Relaxed structures from a DFT study of an O vacancy holding one H in amorphous In-Ga-Zn oxide (In:Ga:Zn = 3:2:1)

They can include metastable forms and reference structures, such as a clean host or a free molecule. Learned potentials proposed many of the starting structures, and made any amorphous part.

A periodic cell (Ga24HIn36O101Zn12, charge +1), relaxed in r2SCAN:
174
Lattice="12.9798 0 0 0 12.9798 0 0 0 12.9798" pbc="T T T"
O 2.377 3.329 0.089
O 3.648 11.214 0.126
O 1.84 6.685 0.158
O 4.513 4.999 0.333
O 0.49 9.216 0.536
Ga 10.025 1.102 0.575
In 8.094 3.331 0.569
In 8.21 7.608 0.558
In 10.923 5.083 0.741
O 8.183 1.139 0.809
In 4.599 2.962 0.816
O 4.272 8.566 0.858
O 8.902 5.461 1.126
Zn 4.067 12.956 1.099
Ga 0.946 3.775 1.171
O 12.017 6.864 1.234
O 11.168 12.804 1.186
O 10.195 2.861 1.265
In 9.892 10.861 1.323
In 0.243 0.408 1.553
Ga 5.723 5.804 1.551
Zn 2.858 7.477 1.609
Ga 4.64 10.162 1.652
O 0.823 11.407 1.833
O 9.355 8.721 1.889
O 2.44 0.446 2.119
O 0.125 2.383 2.069
O 6.724 4.14 2.073
O 5.376 11.854 2.073
O 5.422 1.497 2.217
In 7.096 0.165 2.339
O 1.518 4.898 2.564
O 4.256 6.331 2.646
In 0.055 9.475 2.614
O 8.429 11.577 2.643
O 6.939 6.816 2.662
O 3.922 3.467 2.79
O 11.45 4.809 2.913
O 3.207 10.393 2.943
O 11.178 10.447 2.886
O 1.53 7.88 2.985
In 0.021 6.291 3.066
In 11.343 2.762 3.162
O 5.815 9.557 3.166
In 8.216 5.215 3.266
Ga 3.185 5.012 3.396
Ga 1.835 11.843 3.431
In 3.4 1.616 3.533
Ga 10.08 8.187 3.544
Zn 6.172 2.846 3.598
O 0.194 0.086 3.829
O 10.49 0.912 3.859
O 11.908 8.003 3.888
In 5.581 7.649 3.983
In 7.628 10.241 4.036
O 7.509 1.319 4.191
In 4.679 11.329 4.187
In 11.377 11.967 4.228
O 9.492 6.519 4.298
O 9.345 3.616 4.415
O 0.901 10.46 4.362
In 2.443 9.048 4.638
O 3.099 12.723 4.615
Ga 9.175 1.747 4.801
O 9.161 9.166 4.833
O 6.668 4.349 4.904
Zn 10.897 5.203 4.871
O 3.819 7.524 4.938
O 6.519 11.794 4.927
O 4.904 1.889 5.045
Ga 0.381 1.279 5.223
O 1.967 2.212 5.174
O 3.162 4.802 5.243
O 12.889 5.628 5.21
O 12.23 2.739 5.275
Zn 12.629 7.567 5.741
O 6.543 8.425 5.693
O 3.921 10.216 5.772
In 1.173 4.106 6.015
In 6.459 0.55 6.051
Zn 8.412 7.785 6.079
Zn 3.348 1.186 6.247
In 5.054 3.734 6.213
O 11.092 11.416 6.17
O 1.442 8.026 6.252
In 8.281 4.134 6.409
H 0.414 0.257 6.495
O 9.479 1.81 6.63
In 3.284 6.585 6.649
O 10.43 4.727 6.798
O 11.055 7.739 6.86
O 6.742 2.399 6.982
O 7.912 6.132 6.954
Ga 5.704 8.665 7.306
Ga 4.207 11.161 7.294
O 4.554 12.976 7.263
In 11.27 2.869 7.434
O 7.855 12.51 7.415
O 3.738 2.689 7.501
Zn 1.479 9.317 7.632
In 10.62 9.709 7.578
O 0.423 2.901 7.716
O 2.006 5.315 7.666
O 5.018 5.308 7.674
O 8.545 9.337 7.686
O 3.983 8.174 7.832
In 12.24 12.178 7.771
Ga 10.823 6.223 7.883
O 5.815 10.435 7.904
Ga 9.483 0.308 8.01
O 12.743 10.175 8.165
O 2.663 10.77 8.21
Ga 7.607 10.89 8.242
O 11.308 0.968 8.373
Ga 6.687 5.902 8.373
O 7.907 4.032 8.567
O 6.485 7.758 8.72
O 10.169 11.617 8.7
Ga 7.206 2.328 8.783
Zn 4.271 1.096 8.969
In 3.133 4.055 8.96
O 12.193 5.704 8.957
Ga 0.86 1.818 9.089
Zn 0.968 6.364 9.052
O 0.745 12.889 9.247
O 9.643 6.661 9.254
O 1.514 8.174 9.322
O 8.652 1.295 9.378
O 10.732 3.431 9.573
O 2.601 2.005 9.711
In 8.249 8.305 9.684
Ga 2.153 11.723 9.675
O 5.854 1.729 9.795
O 10.687 9.03 9.765
In 3.526 8.418 9.851
O 7.887 10.42 10.071
In 9.055 4.876 10.234
O 7.15 5.819 10.239
In 12.835 9.477 10.229
O 3.674 12.516 10.291
O 1.461 4.924 10.369
Ga 9.799 2.131 10.537
Zn 10.075 10.84 10.6
O 4.119 4.226 10.707
In 12.394 4.343 10.739
O 0.133 2.173 10.763
Ga 10.687 7.34 10.855
O 1.693 10.429 10.89
O 4.76 9.639 10.97
In 12.348 0.173 11.174
O 4.246 7.02 11.238
O 11.943 11.173 11.159
O 12.459 7.696 11.3
In 5.803 5.049 11.54
O 10.706 5.535 11.536
Ga 4.57 11.405 11.472
Zn 6.001 1.246 11.647
O 8.816 3.301 11.565
O 9.064 7.869 11.625
O 10.543 1.008 11.742
In 2.295 1.702 11.761
O 6.206 12.187 11.849
Ga 7.437 10.789 11.881
In 2.81 5.343 11.958
Ga 5.285 8.243 12.309
O 9.175 11.104 12.394
O 1.042 0.109 12.493
O 6.285 3.086 12.452
O 4.173 1.235 12.581
O 6.806 9.308 12.795
O 12.705 4.329 12.899
In 1.557 10.899 12.921
O 6.403 6.681 12.955
Ga 0.207 7.489 12.968

A periodic cell (Ga24HIn36O101Zn12, charge +1), relaxed in HSE06:
174
Lattice="12.9798 0 0 0 12.9798 0 0 0 12.9798" pbc="T T T"
O 2.362 3.337 0.074
O 1.845 6.71 0.128
O 3.64 11.222 0.136
O 4.514 4.993 0.334
In 8.22 7.606 0.521
Ga 10.027 1.116 0.569
In 8.093 3.337 0.559
O 0.483 9.231 0.552
In 10.924 5.082 0.74
O 8.187 1.152 0.814
In 4.603 2.965 0.822
O 4.278 8.582 0.871
O 8.908 5.462 1.122
Zn 4.062 12.962 1.112
Ga 0.934 3.772 1.164
O 12.033 6.843 1.223
O 11.172 12.82 1.17
O 10.187 2.864 1.269
In 9.887 10.869 1.323
In 0.243 0.405 1.562
Ga 5.722 5.801 1.565
Zn 2.855 7.474 1.608
Ga 4.626 10.171 1.675
O 0.833 11.418 1.835
O 9.362 8.71 1.859
O 2.441 0.454 2.138
O 0.119 2.376 2.059
O 6.738 4.135 2.076
O 5.375 11.855 2.09
O 5.425 1.502 2.216
In 7.089 0.177 2.323
O 1.513 4.91 2.54
O 4.241 6.321 2.644
In 0.046 9.486 2.62
O 8.402 11.579 2.607
O 6.912 6.79 2.706
O 3.897 3.454 2.777
O 11.471 4.791 2.901
O 11.182 10.485 2.872
O 1.515 7.89 2.983
O 3.209 10.401 2.961
In 0.019 6.295 3.057
In 11.348 2.754 3.152
O 5.807 9.555 3.186
In 8.216 5.211 3.257
Ga 3.174 5.002 3.39
Ga 1.843 11.849 3.434
In 3.401 1.618 3.545
Ga 10.057 8.16 3.522
Zn 6.188 2.835 3.609
O 0.201 0.09 3.837
O 10.504 0.912 3.868
O 11.891 8.007 3.865
In 5.566 7.652 4
In 7.617 10.264 3.999
O 7.518 1.296 4.19
In 4.671 11.324 4.209
In 11.403 11.971 4.239
O 9.508 6.491 4.262
O 0.902 10.462 4.348
O 9.342 3.613 4.417
In 2.429 9.047 4.646
O 3.108 12.727 4.613
Ga 9.18 1.746 4.796
O 9.103 9.14 4.78
O 6.681 4.323 4.922
Zn 10.909 5.184 4.859
O 3.8 7.527 4.935
O 6.508 11.78 4.939
O 4.906 1.892 5.048
Ga 0.386 1.289 5.225
O 1.971 2.216 5.184
O 3.15 4.803 5.236
O 12.902 5.629 5.195
O 12.235 2.743 5.268
Zn 12.629 7.569 5.722
O 6.5 8.38 5.729
O 3.89 10.227 5.781
In 6.462 0.541 6.049
In 1.181 4.115 6.015
Zn 8.377 7.81 6.093
In 5.076 3.721 6.231
O 11.134 11.39 6.164
Zn 3.359 1.194 6.255
O 1.436 8.041 6.258
In 8.296 4.145 6.403
H 0.412 0.258 6.495
O 9.488 1.803 6.62
In 3.303 6.577 6.643
O 10.451 4.724 6.8
O 11.073 7.746 6.871
O 6.741 2.375 6.984
O 7.936 6.129 6.959
Ga 5.707 8.647 7.348
Ga 4.206 11.153 7.306
O 4.551 12.966 7.268
In 11.273 2.865 7.426
O 7.857 12.511 7.409
O 3.752 2.697 7.518
O 5.049 5.32 7.637
In 10.639 9.71 7.586
O 0.423 2.904 7.713
O 2.025 5.317 7.668
Zn 1.476 9.307 7.662
O 8.563 9.353 7.67
In 12.235 12.177 7.779
Ga 10.829 6.224 7.881
O 3.997 8.135 7.864
O 5.818 10.427 7.903
Ga 9.485 0.315 8.001
O 12.743 10.183 8.191
O 2.68 10.752 8.243
Ga 7.61 10.893 8.228
O 11.311 0.969 8.347
Ga 6.704 5.902 8.368
O 7.943 4.009 8.541
O 6.532 7.755 8.742
O 10.173 11.623 8.674
Ga 7.22 2.321 8.774
Zn 4.28 1.096 8.975
In 3.113 4.043 8.968
O 12.187 5.733 8.983
Ga 0.853 1.813 9.086
Zn 0.975 6.361 9.057
O 9.643 6.65 9.25
O 0.751 12.891 9.229
O 8.665 1.294 9.375
O 1.519 8.176 9.354
O 10.743 3.429 9.574
O 2.591 2.008 9.72
In 8.297 8.329 9.665
Ga 2.147 11.724 9.682
O 5.869 1.728 9.792
O 10.668 9.03 9.755
In 3.523 8.398 9.867
O 7.899 10.432 10.057
In 9.056 4.869 10.223
O 7.136 5.749 10.225
In 12.82 9.497 10.243
O 3.662 12.516 10.304
O 1.452 4.917 10.378
Ga 9.803 2.137 10.534
Zn 10.064 10.858 10.588
O 4.11 4.267 10.69
In 12.39 4.342 10.741
O 0.126 2.163 10.754
Ga 10.692 7.323 10.844
O 1.652 10.461 10.912
O 4.721 9.64 10.982
O 11.924 11.204 11.125
In 12.351 0.184 11.195
O 4.256 7.026 11.255
O 12.437 7.739 11.318
In 5.791 5.054 11.55
O 10.707 5.529 11.53
Ga 4.557 11.403 11.479
Zn 5.987 1.253 11.644
O 8.821 3.306 11.56
O 9.065 7.85 11.602
O 10.545 1.02 11.739
In 2.289 1.707 11.765
O 6.197 12.173 11.847
Ga 7.436 10.785 11.869
In 2.805 5.338 11.963
Ga 5.279 8.248 12.321
O 9.168 11.091 12.4
O 1.037 0.126 12.504
O 6.284 3.097 12.46
O 4.162 1.251 12.593
O 6.818 9.288 12.756
O 12.685 4.308 12.894
In 1.561 10.904 12.937
O 6.406 6.677 12.978
Ga 0.209 7.509 12.971

A periodic cell (Ga24HIn36O101Zn12, net moment 1 μB), relaxed in r2SCAN:
174
Lattice="12.9798 0 0 0 12.9798 0 0 0 12.9798" pbc="T T T"
O 2.376 3.32 0.053
O 1.826 6.658 0.145
O 3.632 11.222 0.112
O 4.509 4.982 0.296
Ga 10.021 1.079 0.542
In 8.091 3.307 0.545
In 8.199 7.593 0.514
O 0.5 9.207 0.532
In 10.919 5.08 0.693
O 8.182 1.118 0.795
In 4.582 2.945 0.794
O 4.243 8.558 0.827
Ga 0.944 3.769 1.129
O 8.894 5.45 1.08
Zn 4.066 12.966 1.11
O 10.19 2.852 1.212
O 12.013 6.857 1.193
O 11.146 12.787 1.193
In 9.874 10.835 1.302
In 0.228 0.403 1.514
Ga 5.714 5.792 1.514
Zn 2.841 7.47 1.589
Ga 4.634 10.147 1.628
O 0.813 11.404 1.819
O 9.353 8.7 1.851
O 0.104 2.381 2.022
O 6.714 4.133 2.035
O 5.376 11.832 2.038
O 2.417 0.471 2.087
O 5.418 1.478 2.175
In 7.089 0.147 2.344
O 1.509 4.886 2.532
O 4.25 6.319 2.615
O 6.933 6.809 2.616
In 0.049 9.472 2.609
O 8.442 11.566 2.647
O 3.919 3.453 2.772
O 11.438 4.81 2.868
O 3.195 10.377 2.917
O 11.169 10.439 2.865
In 0.01 6.283 3.031
O 1.523 7.868 2.974
In 11.326 2.768 3.114
O 5.799 9.536 3.14
In 8.201 5.208 3.235
Ga 3.177 5.002 3.366
Ga 1.805 11.841 3.416
Ga 10.067 8.174 3.517
In 3.333 1.627 3.558
Zn 6.123 2.835 3.568
O 0.155 0.068 3.806
O 10.439 0.939 3.806
O 11.9 7.995 3.855
In 5.588 7.627 3.96
In 7.603 10.226 4.031
O 7.484 1.343 4.16
In 4.655 11.327 4.16
In 11.281 11.998 4.173
O 9.492 6.507 4.261
O 9.325 3.638 4.366
O 0.902 10.447 4.361
In 2.459 9.046 4.617
O 3.076 12.705 4.563
Ga 9.142 1.777 4.768
Zn 10.89 5.182 4.849
O 9.159 9.164 4.799
O 6.506 11.831 4.815
O 6.631 4.34 4.869
O 3.824 7.514 4.912
O 4.857 1.854 5.019
O 1.871 2.219 5.101
Ga 0.285 1.267 5.22
O 12.167 2.773 5.237
O 3.143 4.796 5.212
O 12.884 5.631 5.175
Zn 12.636 7.569 5.705
O 6.554 8.435 5.653
O 3.916 10.236 5.77
In 6.402 0.548 6.017
In 1.152 4.093 5.983
Zn 8.424 7.812 6.105
In 5.005 3.671 6.172
O 1.448 8.038 6.229
O 11.043 11.476 6.155
Zn 3.103 1.025 6.338
In 8.262 4.125 6.373
O 9.447 1.87 6.593
In 3.283 6.579 6.624
O 10.429 4.727 6.783
H 1.637 0.216 6.902
O 6.711 2.409 6.949
O 7.88 6.116 6.911
O 11.108 7.778 6.868
O 4.585 12.953 7.246
Ga 5.745 8.672 7.289
Ga 4.283 11.135 7.313
In 12.637 12.351 7.308
O 7.838 12.534 7.291
O 3.665 2.648 7.448
In 11.243 2.818 7.416
O 1.993 5.31 7.633
Zn 1.457 9.353 7.589
In 10.664 9.793 7.58
O 0.394 2.861 7.676
O 4.99 5.244 7.662
O 8.588 9.254 7.661
Ga 10.847 6.234 7.841
O 4.012 8.157 7.794
Ga 9.497 0.25 7.921
O 5.923 10.436 7.857
O 12.776 10.35 8.091
O 11.313 0.792 8.228
Ga 7.788 10.913 8.249
Ga 6.671 5.854 8.341
O 2.777 10.662 8.294
O 7.9 4.019 8.54
Ga 7.22 2.297 8.73
O 6.467 7.703 8.684
O 9.738 11.498 8.708
Zn 4.278 1.101 8.919
In 3.177 4.07 8.909
O 12.198 5.687 8.932
Ga 0.933 1.813 9.044
Zn 0.969 6.37 9.027
O 9.659 6.652 9.218
O 8.678 1.275 9.303
O 1.475 8.2 9.265
O 0.758 12.894 9.264
O 10.738 3.371 9.534
Ga 2.162 11.726 9.65
O 2.641 2.035 9.712
In 8.218 8.246 9.651
O 10.745 9.032 9.716
O 5.866 1.721 9.761
In 3.495 8.491 9.79
O 7.79 10.296 10.089
In 9.076 4.854 10.183
O 7.17 5.808 10.215
In 12.827 9.515 10.176
O 1.476 4.932 10.333
O 3.667 12.537 10.283
Ga 9.775 2.097 10.513
Zn 10.028 10.805 10.594
O 0.142 2.171 10.699
O 4.147 4.257 10.661
In 12.412 4.316 10.695
Ga 10.708 7.335 10.807
O 1.674 10.44 10.874
O 4.743 9.66 10.953
In 12.348 0.153 11.053
O 11.888 11.167 11.132
O 4.186 7.064 11.188
O 12.471 7.712 11.269
O 8.805 3.286 11.525
In 5.838 5.01 11.521
O 10.717 5.518 11.483
Ga 4.558 11.422 11.463
Zn 5.987 1.228 11.615
O 9.087 7.862 11.591
O 10.552 0.987 11.709
In 2.284 1.675 11.744
O 6.204 12.178 11.834
In 2.828 5.366 11.909
Ga 7.402 10.746 11.865
Ga 5.246 8.239 12.271
O 6.282 3.061 12.43
O 9.14 11.081 12.382
O 1.003 0.098 12.454
O 4.166 1.22 12.557
O 6.773 9.281 12.806
O 12.699 4.314 12.857
O 6.384 6.667 12.908
Ga 0.208 7.491 12.936
In 1.55 10.899 12.906

A periodic cell (Ga24HIn36O101Zn12, net moment 1 μB), relaxed in HSE06:
174
Lattice="12.9798 0 0 0 12.9798 0 0 0 12.9798" pbc="T T T"
O 2.361 3.33 0.043
O 1.836 6.689 0.114
O 3.623 11.229 0.122
O 4.512 4.976 0.301
Ga 10.028 1.096 0.529
In 8.093 3.314 0.535
In 8.215 7.59 0.478
O 0.495 9.225 0.545
In 10.923 5.079 0.693
O 8.19 1.132 0.785
In 4.59 2.949 0.799
O 4.25 8.576 0.844
Ga 0.93 3.766 1.126
O 8.904 5.454 1.077
Zn 4.058 12.973 1.121
O 10.183 2.856 1.216
O 12.03 6.839 1.182
O 11.151 12.804 1.173
In 9.871 10.848 1.299
In 0.227 0.403 1.523
Ga 5.716 5.785 1.533
Zn 2.84 7.465 1.59
Ga 4.616 10.16 1.653
O 9.364 8.691 1.818
O 0.82 11.417 1.818
O 0.096 2.374 2.015
O 6.731 4.127 2.039
O 2.42 0.476 2.112
O 5.369 11.838 2.06
O 5.429 1.486 2.164
In 7.085 0.161 2.309
O 1.508 4.899 2.509
O 4.238 6.308 2.615
In 0.04 9.484 2.611
O 8.403 11.564 2.596
O 6.908 6.779 2.668
O 3.898 3.439 2.762
O 11.465 4.795 2.855
O 3.195 10.389 2.938
O 11.171 10.478 2.852
In 0.011 6.288 3.022
O 1.509 7.881 2.97
In 11.327 2.762 3.109
In 8.205 5.201 3.231
O 5.79 9.536 3.157
Ga 3.168 4.99 3.361
Ga 1.813 11.85 3.418
Ga 10.046 8.151 3.492
In 3.332 1.631 3.574
Zn 6.142 2.818 3.577
O 0.169 0.075 3.817
O 10.457 0.931 3.822
O 11.884 8.001 3.831
In 5.569 7.634 3.974
In 7.592 10.25 3.989
O 7.494 1.308 4.152
O 9.507 6.483 4.23
In 4.647 11.327 4.184
In 11.322 11.999 4.19
O 9.331 3.629 4.344
O 0.9 10.451 4.344
In 2.442 9.048 4.624
O 3.08 12.711 4.57
O 9.095 9.134 4.744
Ga 9.144 1.775 4.756
Zn 10.903 5.169 4.836
O 6.493 11.803 4.849
O 6.654 4.299 4.893
O 3.8 7.518 4.906
O 4.864 1.858 5.017
O 1.874 2.233 5.107
Ga 0.297 1.276 5.227
O 12.169 2.767 5.234
O 3.138 4.797 5.207
O 12.9 5.631 5.162
Zn 12.635 7.573 5.688
O 6.511 8.377 5.688
O 3.89 10.24 5.777
In 6.403 0.539 6.015
In 1.162 4.104 5.985
Zn 8.389 7.814 6.1
O 11.08 11.431 6.146
In 5.027 3.657 6.188
O 1.442 8.055 6.237
Zn 3.111 1.032 6.346
In 8.282 4.111 6.376
O 9.426 1.907 6.58
In 3.297 6.576 6.617
O 10.452 4.727 6.778
H 1.592 0.252 6.909
O 7.903 6.096 6.914
O 11.123 7.781 6.875
O 6.697 2.379 6.962
O 4.586 12.944 7.248
Ga 5.748 8.655 7.326
Ga 4.28 11.128 7.319
In 12.62 12.34 7.323
O 7.841 12.536 7.289
In 11.244 2.817 7.398
O 3.678 2.656 7.461
O 5.012 5.245 7.642
O 2.015 5.314 7.636
Zn 1.462 9.346 7.621
O 8.599 9.264 7.645
In 10.674 9.786 7.588
O 0.391 2.868 7.67
Ga 10.852 6.233 7.84
O 4.024 8.125 7.824
Ga 9.487 0.255 7.926
O 5.921 10.426 7.86
O 12.775 10.35 8.112
O 11.296 0.797 8.174
Ga 7.792 10.913 8.234
Ga 6.689 5.844 8.337
O 2.773 10.677 8.299
O 7.921 3.999 8.526
Ga 7.224 2.291 8.731
O 6.508 7.692 8.7
O 9.74 11.499 8.689
Zn 4.287 1.096 8.925
In 3.177 4.066 8.912
Ga 0.932 1.814 9.037
O 12.194 5.719 8.957
Zn 0.977 6.369 9.035
O 9.657 6.641 9.212
O 8.685 1.277 9.307
O 1.491 8.202 9.3
O 0.748 12.902 9.262
O 10.748 3.372 9.526
In 8.258 8.266 9.631
O 2.635 2.038 9.717
O 10.735 9.031 9.709
Ga 2.152 11.73 9.653
O 5.876 1.714 9.766
In 3.506 8.452 9.81
O 7.799 10.303 10.075
In 9.074 4.851 10.177
O 7.157 5.749 10.208
In 12.812 9.535 10.188
O 1.47 4.93 10.343
O 3.655 12.532 10.294
Ga 9.785 2.108 10.507
Zn 10.021 10.821 10.585
O 0.14 2.171 10.688
O 4.138 4.29 10.652
In 12.41 4.316 10.693
Ga 10.716 7.32 10.795
O 1.633 10.476 10.891
O 4.706 9.653 10.97
In 12.363 0.165 11.076
O 11.873 11.195 11.107
O 4.208 7.057 11.211
O 12.452 7.752 11.285
O 8.816 3.292 11.522
In 5.823 5.021 11.532
O 10.721 5.513 11.476
Ga 4.544 11.416 11.469
Zn 5.975 1.233 11.619
O 9.088 7.842 11.565
O 10.565 1.002 11.7
In 2.282 1.69 11.743
O 6.193 12.16 11.836
In 2.82 5.355 11.918
Ga 7.401 10.74 11.852
Ga 5.246 8.241 12.291
O 6.283 3.076 12.435
O 9.133 11.066 12.385
O 1.007 0.122 12.467
O 4.155 1.237 12.569
O 6.79 9.259 12.769
O 12.683 4.298 12.852
O 6.391 6.661 12.938
Ga 0.211 7.512 12.938
In 1.551 10.907 12.917

A periodic cell (Ga24HIn36O101Zn12, charge -1), relaxed in r2SCAN:
174
Lattice="12.9798 0 0 0 12.9798 0 0 0 12.9798" pbc="T T T"
O 2.386 3.333 0.029
O 3.602 11.216 0.113
O 1.812 6.64 0.16
O 4.521 4.97 0.297
Ga 10.033 1.073 0.541
In 8.203 7.577 0.502
O 0.481 9.196 0.525
In 8.093 3.282 0.56
In 10.924 5.024 0.672
O 8.191 1.103 0.792
In 4.55 2.928 0.791
O 4.241 8.556 0.837
Ga 0.951 3.775 1.1
O 8.897 5.429 1.072
Zn 4.04 12.967 1.107
O 10.2 2.835 1.228
O 12.007 6.812 1.173
O 11.13 12.764 1.196
In 9.873 10.834 1.297
In 0.213 0.389 1.49
Ga 5.712 5.787 1.517
Zn 2.833 7.466 1.591
Ga 4.601 10.15 1.639
O 9.359 8.687 1.832
O 0.81 11.393 1.802
O 0.125 2.373 1.977
O 6.714 4.128 2.037
O 5.35 11.833 2.039
O 2.413 0.46 2.107
O 5.425 1.479 2.167
In 7.079 0.143 2.339
O 1.5 4.882 2.517
O 4.243 6.305 2.615
O 6.927 6.804 2.62
In 0.039 9.472 2.599
O 8.411 11.546 2.617
O 3.886 3.43 2.768
O 11.45 4.767 2.86
O 3.174 10.382 2.927
O 11.155 10.433 2.869
In 12.975 6.271 3.022
O 1.509 7.867 2.968
In 11.399 2.723 3.146
O 5.777 9.534 3.147
In 8.201 5.196 3.233
Ga 3.161 4.99 3.364
Ga 1.769 11.864 3.42
Ga 10.055 8.156 3.502
In 3.288 1.623 3.599
Zn 6.114 2.825 3.561
O 0.135 0.092 3.759
O 10.429 0.923 3.791
O 11.889 7.988 3.838
In 5.577 7.624 3.964
In 7.583 10.228 4.019
O 7.49 1.344 4.156
O 9.509 6.48 4.236
In 4.628 11.351 4.164
In 11.297 11.991 4.184
O 9.323 3.633 4.397
O 0.873 10.453 4.354
In 2.445 9.056 4.608
O 3.036 12.7 4.605
Ga 9.154 1.768 4.772
O 6.646 4.358 4.846
Zn 10.891 5.147 4.843
O 9.116 9.129 4.774
O 6.495 11.842 4.795
O 3.802 7.515 4.9
O 4.854 1.877 5.024
O 1.863 2.169 5.166
O 12.202 2.718 5.242
O 3.123 4.788 5.204
O 12.872 5.623 5.165
Ga 0.29 1.143 5.34
Zn 12.622 7.56 5.694
O 6.523 8.41 5.675
O 3.915 10.233 5.766
In 6.413 0.556 6.013
In 1.119 4.068 5.987
Zn 8.402 7.818 6.113
O 10.914 11.459 6.143
In 5.048 3.734 6.156
O 1.429 8.052 6.211
Zn 3.177 1.158 6.406
In 8.286 4.127 6.376
O 9.488 1.821 6.595
In 3.285 6.592 6.625
O 10.446 4.697 6.79
O 6.763 2.425 6.923
O 7.917 6.117 6.919
O 11.094 7.764 6.857
In 12.576 12.365 7.238
O 4.632 12.965 7.239
Ga 5.728 8.665 7.317
Ga 4.285 11.153 7.299
O 7.824 12.531 7.299
In 11.268 2.776 7.446
O 3.805 2.75 7.491
H 2.04 0.814 7.603
O 1.994 5.331 7.622
O 5.027 5.327 7.614
Zn 1.42 9.381 7.557
In 10.638 9.791 7.562
O 0.384 2.959 7.735
O 8.572 9.255 7.653
Ga 10.843 6.218 7.833
O 3.998 8.163 7.822
Ga 9.488 0.235 7.933
O 5.912 10.436 7.857
O 12.728 10.351 8.053
O 11.281 0.764 8.325
Ga 6.693 5.87 8.346
O 2.767 10.669 8.26
Ga 7.772 10.912 8.256
O 7.905 4.026 8.544
Ga 7.221 2.304 8.721
O 6.489 7.711 8.699
O 9.707 11.484 8.728
Zn 4.298 1.107 8.933
Ga 1.133 1.686 8.85
In 3.168 4.109 8.926
O 12.19 5.699 8.946
Zn 0.962 6.381 9.008
O 9.662 6.643 9.213
O 1.435 8.219 9.225
O 8.66 1.27 9.309
O 0.731 12.801 9.276
O 10.728 3.362 9.543
Ga 2.162 11.701 9.642
O 2.732 2.085 9.74
In 8.245 8.253 9.657
O 10.722 9.025 9.712
O 5.889 1.718 9.77
In 3.435 8.549 9.806
In 12.807 9.523 10.148
O 7.761 10.287 10.09
In 9.092 4.846 10.189
O 7.187 5.806 10.226
O 1.502 4.968 10.328
O 3.667 12.518 10.266
Ga 9.762 2.085 10.515
O 0.238 2.136 10.56
In 12.458 4.249 10.636
O 4.191 4.34 10.639
Zn 10.042 10.809 10.602
Ga 10.724 7.305 10.799
In 12.345 0.178 10.941
O 1.706 10.381 10.857
O 4.748 9.678 10.95
O 11.904 11.17 11.138
O 4.127 7.123 11.202
O 12.473 7.723 11.26
O 8.792 3.278 11.532
In 5.889 4.973 11.544
O 10.739 5.494 11.471
Ga 4.544 11.43 11.476
Zn 5.969 1.217 11.622
O 9.105 7.842 11.593
O 10.58 1.003 11.709
In 2.231 1.69 11.715
In 2.859 5.403 11.9
Ga 7.392 10.74 11.863
O 6.195 12.177 11.856
Ga 5.235 8.251 12.265
O 0.972 0.092 12.43
O 6.275 3.034 12.45
O 9.134 11.072 12.374
O 4.131 1.209 12.547
O 12.7 4.263 12.81
O 6.776 9.268 12.798
O 6.377 6.663 12.905
Ga 0.198 7.478 12.927
In 1.509 10.901 12.874
